Relaxed structures from a DFT study of C on O's site next to C on O's site in SiO2 (P3221)

They can include metastable forms, forms that only their symmetry keeps from distorting, and reference structures, such as a clean host or a free molecule. Many lattices were held, and may come from another functional. Learned potentials proposed many of the starting structures, and made any amorphous part.

A supercell with the defect (2 C, 46 O and 24 Si atoms, charge -1, net moment 1 μB), relaxed in r2SCAN:
72
Lattice="0 -8.5203 -5.416 0 8.5203 -5.416 9.8384 0 -5.416" pbc="T T T"
Si 8.877 1.851 -14.383
O 8.011 0.606 -13.799
O 6.208 -1.199 -13.234
O 9.039 2.915 -13.14
Si 9.37 -4.289 -12.582
Si 7.087 0.013 -12.633
Si 9.801 4.214 -12.59
O 8.572 -2.908 -12.188
O 6.05 1.117 -12.065
O 8.742 5.233 -11.914
O 3.169 -0.714 -11.462
O 5.709 3.669 -11.471
O 8.02 -0.505 -11.411
C 9.512 -5.371 -11.145
Si 8.596 -1.93 -10.907
Si 6.112 2.221 -10.884
Si 8.652 6.394 -10.791
Si 3.687 -2.061 -10.749
C 8.272 -5.86 -10.456
O 7.623 2.244 -10.354
O 2.578 2.618 -10.166
O 5.139 -1.744 -10.117
O 7.646 -2.488 -9.73
O 5.081 1.829 -9.71
O 7.533 5.994 -9.711
O 5.487 -6.555 -9.643
O 2.708 -2.573 -9.561
O 0.511 1.264 -9.413
Si 3.617 2.055 -9.059
Si 8.649 2.088 -9.12
Si 6.236 -2.198 -9.022
Si 6.108 6.271 -9.036
Si 1.263 -2.409 -8.837
O 5.484 4.9 -8.477
O 3.154 0.63 -8.448
O 5.777 -3.574 -8.332
O 8.312 0.757 -8.268
O 8.468 3.456 -8.291
O 0.862 -3.745 -8.003
O 3.893 -5.348 -7.914
O 6.397 -1.039 -7.916
O 1.319 -1.168 -7.799
O 3.733 3.096 -7.825
Si 2.248 0.027 -7.255
Si 4.8 -4.217 -7.229
Si 7.351 0.043 -7.179
Si 4.706 4.234 -7.226
O 1.493 -7.338 -6.597
O 3.848 -3.075 -6.612
O 6.375 1.123 -6.501
O 1.352 1.159 -6.541
O 3.785 5.32 -6.47
O 5.788 3.663 -6.191
O 8.286 -0.728 -6.098
O 3.231 -0.568 -6.112
O 1.023 3.729 -6.04
Si 3.722 -1.95 -5.462
Si 6.524 2.399 -5.466
Si 1.407 2.296 -5.392
Si 1.101 -6.422 -5.296
O 0.23 -1.744 -4.847
O 5.145 -1.657 -4.773
O 2.902 2.381 -4.786
O 0.218 6.493 -4.596
O 2.687 -2.497 -4.352
O 0.327 1.919 -4.248
Si 1.255 -2.194 -3.677
Si 3.98 2.013 -3.628
O 0.756 -3.528 -2.929
O 3.483 0.636 -2.909
O 1.427 -0.998 -2.607
Si 2.405 0.041 -1.841

A supercell with the defect (2 C, 46 O and 24 Si atoms, charge -1, net moment 1 μB), relaxed in HSE06:
72
Lattice="0 -8.5203 -5.416 0 8.5203 -5.416 9.8384 0 -5.416" pbc="T T T"
Si 8.879 1.859 -14.387
O 8.008 0.627 -13.796
O 6.224 -1.193 -13.242
O 9.055 2.925 -13.153
Si 9.376 -4.292 -12.581
Si 7.095 0.017 -12.635
Si 9.813 4.214 -12.588
O 8.585 -2.913 -12.185
O 6.055 1.106 -12.056
O 8.752 5.216 -11.899
O 3.17 -0.737 -11.481
O 5.713 3.653 -11.477
O 8.03 -0.51 -11.424
C 9.506 -5.381 -11.149
Si 8.591 -1.933 -10.911
Si 6.104 2.211 -10.881
Si 8.647 6.382 -10.789
Si 3.679 -2.07 -10.746
C 8.274 -5.862 -10.462
O 7.605 2.234 -10.332
O 2.56 2.63 -10.154
O 5.117 -1.744 -10.096
O 7.624 -2.488 -9.752
O 5.481 -6.547 -9.654
O 5.057 1.825 -9.724
O 7.509 5.992 -9.73
O 2.688 -2.574 -9.572
O 0.504 1.262 -9.418
Si 3.605 2.062 -9.061
Si 8.647 2.091 -9.116
Si 6.232 -2.191 -9.022
Si 6.1 6.278 -9.037
Si 1.255 -2.41 -8.832
O 5.478 4.914 -8.469
O 3.142 0.642 -8.448
O 5.793 -3.559 -8.312
O 8.323 0.77 -8.252
O 8.481 3.462 -8.297
O 0.869 -3.743 -7.992
O 3.904 -5.331 -7.929
O 6.412 -1.026 -7.931
O 1.326 -1.17 -7.801
O 3.739 3.101 -7.832
Si 2.251 0.024 -7.257
Si 4.812 -4.216 -7.225
Si 7.364 0.04 -7.177
Si 4.714 4.229 -7.226
O 1.508 -7.342 -6.584
O 3.862 -3.083 -6.599
O 1.357 1.144 -6.529
O 6.386 1.103 -6.485
O 3.8 5.299 -6.447
O 5.803 3.643 -6.215
O 8.296 -0.748 -6.111
O 3.243 -0.577 -6.132
O 1.034 3.715 -6.05
Si 3.718 -1.952 -5.463
Si 6.527 2.389 -5.47
Si 1.405 2.287 -5.392
Si 1.096 -6.425 -5.295
O 0.211 -1.743 -4.833
O 5.124 -1.648 -4.755
O 2.891 2.372 -4.774
O 0.196 6.486 -4.574
O 2.667 -2.493 -4.371
O 0.315 1.921 -4.26
Si 1.249 -2.181 -3.677
Si 3.981 2.021 -3.628
O 0.761 -3.503 -2.911
O 3.496 0.653 -2.893
O 1.438 -0.974 -2.628
Si 2.414 0.045 -1.842

A supercell with the defect (2 C, 46 O and 24 Si atoms, charge -1, net moment 1 μB), relaxed in PBEsol:
72
Lattice="0 -8.5203 -5.416 0 8.5203 -5.416 9.8384 0 -5.416" pbc="T T T"
Si 8.875 1.841 -14.382
O 8.01 0.578 -13.812
O 6.185 -1.212 -13.215
O 9.018 2.899 -13.121
Si 9.366 -4.288 -12.583
Si 7.077 0.01 -12.629
Si 9.788 4.212 -12.593
O 8.566 -2.892 -12.206
O 6.031 1.129 -12.082
O 8.722 5.249 -11.935
O 5.707 3.691 -11.453
O 3.168 -0.688 -11.438
O 8.008 -0.492 -11.389
C 9.504 -5.365 -11.138
Si 8.603 -1.927 -10.906
Si 6.114 2.228 -10.886
Si 8.658 6.401 -10.79
Si 3.695 -2.051 -10.746
C 8.277 -5.861 -10.46
O 7.642 2.246 -10.378
O 2.59 2.634 -10.175
O 5.165 -1.735 -10.137
O 7.675 -2.506 -9.71
O 5.099 1.821 -9.693
O 7.556 5.984 -9.686
O 5.5 -6.561 -9.63
O 2.735 -2.577 -9.539
O 0.525 1.258 -9.406
Si 3.62 2.051 -9.057
Si 8.651 2.086 -9.12
Si 6.246 -2.208 -9.022
Si 6.111 6.264 -9.036
Si 1.271 -2.414 -8.837
O 3.156 0.61 -8.464
O 5.474 4.882 -8.498
O 5.775 -3.6 -8.352
O 8.313 0.741 -8.277
O 8.444 3.459 -8.29
O 0.87 -3.763 -8.011
O 3.873 -5.366 -7.892
O 6.386 -1.055 -7.896
O 1.301 -1.177 -7.783
O 3.719 3.082 -7.803
Si 2.24 0.03 -7.256
Si 4.791 -4.218 -7.229
Si 7.341 0.047 -7.174
Si 4.699 4.237 -7.224
O 1.484 -7.317 -6.618
O 3.83 -3.061 -6.633
O 1.334 1.173 -6.554
O 6.35 1.139 -6.52
O 3.764 5.336 -6.487
O 5.789 3.692 -6.172
O 8.283 -0.703 -6.073
O 3.229 -0.545 -6.096
O 1.017 3.752 -6.028
Si 3.728 -1.942 -5.463
Si 6.525 2.407 -5.464
Si 1.409 2.306 -5.391
Si 1.103 -6.412 -5.295
O 0.253 -1.729 -4.864
O 5.17 -1.647 -4.795
O 2.916 2.396 -4.8
O 0.245 6.497 -4.619
O 2.71 -2.506 -4.335
O 0.344 1.916 -4.228
Si 1.26 -2.202 -3.677
Si 3.981 2.006 -3.627
O 0.748 -3.554 -2.956
O 3.481 0.612 -2.929
O 1.411 -1.015 -2.583
Si 2.4 0.042 -1.839

A supercell with the defect (2 C, 46 O and 24 Si atoms, charge -1, net moment 1 μB), relaxed in RPBE:
72
Lattice="0 -8.5203 -5.416 0 8.5203 -5.416 9.8384 0 -5.416" pbc="T T T"
Si 8.866 1.836 -14.387
O 8.011 0.552 -13.829
O 6.179 -1.228 -13.198
O 8.978 2.897 -13.115
Si 9.367 -4.287 -12.583
Si 7.08 0.003 -12.627
Si 9.768 4.21 -12.598
O 8.564 -2.886 -12.204
O 6.03 1.129 -12.086
O 8.707 5.278 -11.966
O 5.716 3.704 -11.452
O 3.166 -0.651 -11.415
O 8.025 -0.48 -11.38
C 9.507 -5.348 -11.128
Si 8.616 -1.922 -10.896
Si 6.128 2.234 -10.888
Si 3.701 -2.034 -10.755
Si 8.664 6.418 -10.798
C 8.268 -5.855 -10.459
O 7.667 2.264 -10.399
O 5.185 -1.724 -10.159
O 2.606 2.64 -10.186
O 7.695 -2.5 -9.684
O 5.123 1.818 -9.68
O 7.582 5.978 -9.674
O 5.499 -6.572 -9.621
O 2.756 -2.587 -9.539
O 0.526 1.257 -9.406
Si 3.631 2.049 -9.057
Si 8.652 2.074 -9.12
Si 6.244 -2.214 -9.021
Si 6.126 6.258 -9.036
Si 1.281 -2.415 -8.846
O 3.172 0.6 -8.463
O 5.486 4.863 -8.515
O 5.761 -3.621 -8.377
O 8.291 0.713 -8.302
O 8.433 3.443 -8.276
O 0.875 -3.774 -8.025
O 3.852 -5.382 -7.872
O 6.35 -1.072 -7.87
O 1.303 -1.182 -7.778
O 3.712 3.081 -7.795
Si 4.782 -4.222 -7.23
Si 2.246 0.029 -7.25
Si 7.315 0.049 -7.175
Si 4.693 4.249 -7.228
O 1.459 -7.302 -6.638
O 3.82 -3.058 -6.633
O 1.325 1.173 -6.555
O 6.322 1.162 -6.544
O 3.748 5.371 -6.524
O 8.271 -0.674 -6.058
O 3.237 -0.532 -6.078
O 5.776 3.726 -6.147
O 0.985 3.756 -6.01
Si 3.741 -1.937 -5.455
Si 6.514 2.419 -5.465
Si 1.403 2.306 -5.385
Si 1.103 -6.402 -5.296
O 0.278 -1.729 -4.868
O 5.198 -1.638 -4.806
O 2.921 2.419 -4.811
O 0.268 6.513 -4.645
O 2.737 -2.508 -4.307
O 0.359 1.892 -4.202
Si 1.27 -2.219 -3.665
Si 3.971 2.002 -3.627
O 0.756 -3.592 -2.972
O 3.458 0.591 -2.953
O 1.387 -1.043 -2.545
Si 2.381 0.042 -1.836

A supercell with the defect (2 C, 94 O and 48 Si atoms, charge -1, net moment 1 μB), relaxed in r2SCAN:
144
Lattice="-12.2981 4.2602 0 -2.4596 -12.7805 0 7.3788 4.2602 10.8321" pbc="T T T"
Si -1.117 -1.937 0.039
Si -8.445 2.263 0.023
Si -13.701 -6.449 0.175
C -4.044 -10.106 0.379
O -2.21 -6.108 0.544
O -12.193 -5.953 0.644
O -4.622 -1.832 0.599
O -6.944 2.457 0.589
O -7.164 -6.137 0.73
O -9.546 -1.757 0.662
O -11.95 2.527 0.689
O -9.693 -6.803 1
O -7.083 -2.596 1.097
O -12.035 -2.499 1.119
O -4.647 -6.744 1.181
O -2.142 -2.402 1.208
O -9.459 1.806 1.201
O -4.354 2.038 1.163
O -1.986 -11.455 1.526
Si -11.11 -6.51 1.71
Si -1.21 -6.532 1.743
Si -5.863 2.073 1.739
Si -3.634 -2.26 1.804
Si -8.498 -2.244 1.789
Si -10.932 2.015 1.839
Si -3.489 -10.899 1.9
Si -6.088 -6.541 1.862
O -11.543 -7.902 2.403
O -11.477 0.612 2.43
O -6.325 0.655 2.39
O -1.698 -7.888 2.459
O -4.103 -3.664 2.453
O -9.046 -3.571 2.516
O -1.883 0.626 2.474
O -6.482 -7.908 2.615
O -1.155 -5.339 2.841
O -10.897 -5.422 2.884
O -8.295 -1.051 2.852
O -5.979 3.175 2.928
O -6.04 -5.358 2.964
O -3.697 -1.154 2.983
O 1.446 -1.196 3.068
O -3.393 -9.838 3.154
Si -0.187 -4.254 3.541
Si -7.337 0.066 3.512
Si -2.552 -8.568 3.65
Si -10.035 -4.268 3.585
Si -5.055 -4.263 3.616
Si -2.774 -0.003 3.644
Si -9.921 4.261 3.634
Si -7.524 -8.52 3.685
O -8.281 1.215 4.135
O -11.102 -3.201 4.158
O -1.09 -3.092 4.205
O -3.542 -7.457 4.286
O -8.458 -7.339 4.267
O -5.962 -3.109 4.282
O -3.715 1.103 4.349
O 1.467 1.126 4.342
O 0.691 -4.942 4.709
O -6.484 -0.577 4.723
O -1.53 -9.081 4.801
O -9.123 -4.864 4.786
O -4.133 -4.933 4.761
O -1.825 -0.637 4.789
O -8.89 3.672 4.75
O -4.285 3.585 4.929
Si 1.222 -6.336 5.316
Si -3.622 -6.313 5.421
Si -8.528 -6.219 5.429
Si -6.039 -1.96 5.417
Si -1.212 -1.996 5.39
Si -8.481 2.234 5.374
Si -3.736 2.194 5.542
Si 1.362 2.289 5.453
O -9.548 -1.943 5.789
O 0.226 -1.646 6.021
O -2.168 -6.053 6.066
O -7.064 -5.957 6.066
O -4.596 -1.739 6.096
O -2.248 2.456 6.112
O 2.796 2.524 6.145
O 2.647 -2.547 6.349
O -7.135 2.314 6.251
O -4.637 -6.802 6.58
O 0.304 -6.781 6.568
O -2.171 -2.576 6.56
O -7.091 -2.387 6.562
O 0.281 1.822 6.559
O -7.025 6.048 6.623
O -4.674 1.656 6.75
Si -8.606 -2.167 7.084
Si 1.272 -2.227 7.109
Si -6.087 -6.525 7.232
Si -1.149 -6.536 7.226
Si -3.602 -2.282 7.248
Si -1.171 2.006 7.226
Si 3.828 2.046 7.287
Si -6.127 1.872 7.444
O 0.699 -3.601 7.712
O -4.21 4.879 7.841
O -1.668 -7.917 7.879
O -4.173 -3.644 7.886
O -9.012 -3.508 7.888
O -1.624 0.603 7.876
O 3.34 0.65 7.927
O 3.526 -5.085 7.952
O 1.451 -1.132 8.288
O -6.57 0.54 8.253
O -5.962 -5.46 8.436
O -1.073 -5.406 8.374
O -3.476 -1.17 8.412
O -1.106 3.127 8.391
O 3.912 3.19 8.418
O -6.049 3.114 8.482
Si -0.134 -4.223 8.947
Si -2.567 0 9.04
Si 2.32 0.018 9.005
Si -0.153 4.255 9.04
Si 2.368 -8.414 9.056
Si -5.053 -4.289 9.083
Si 4.414 -4.307 9.087
Si -5.092 4.273 9.056
O 3.577 -2.956 9.506
O -1.082 -3.079 9.584
O 1.331 1.168 9.562
O 1.396 -7.295 9.678
O -3.514 1.148 9.661
O -5.989 5.427 9.736
O -1.08 5.394 9.694
O -6.017 -3.222 9.775
O 0.879 -4.75 10.071
O -4.035 -4.88 10.195
O -1.621 -0.585 10.213
O 0.769 3.63 10.211
O -4.1 3.661 10.18
O 5.778 3.697 10.188
O 3.15 -0.542 10.273
C 4.582 -5.381 10.525
Si 1.594 -6.054 10.755
Si -1.195 -2.029 10.802
Si 3.667 -1.987 10.793
Si 1.295 2.221 10.788
Si -3.614 2.266 10.825
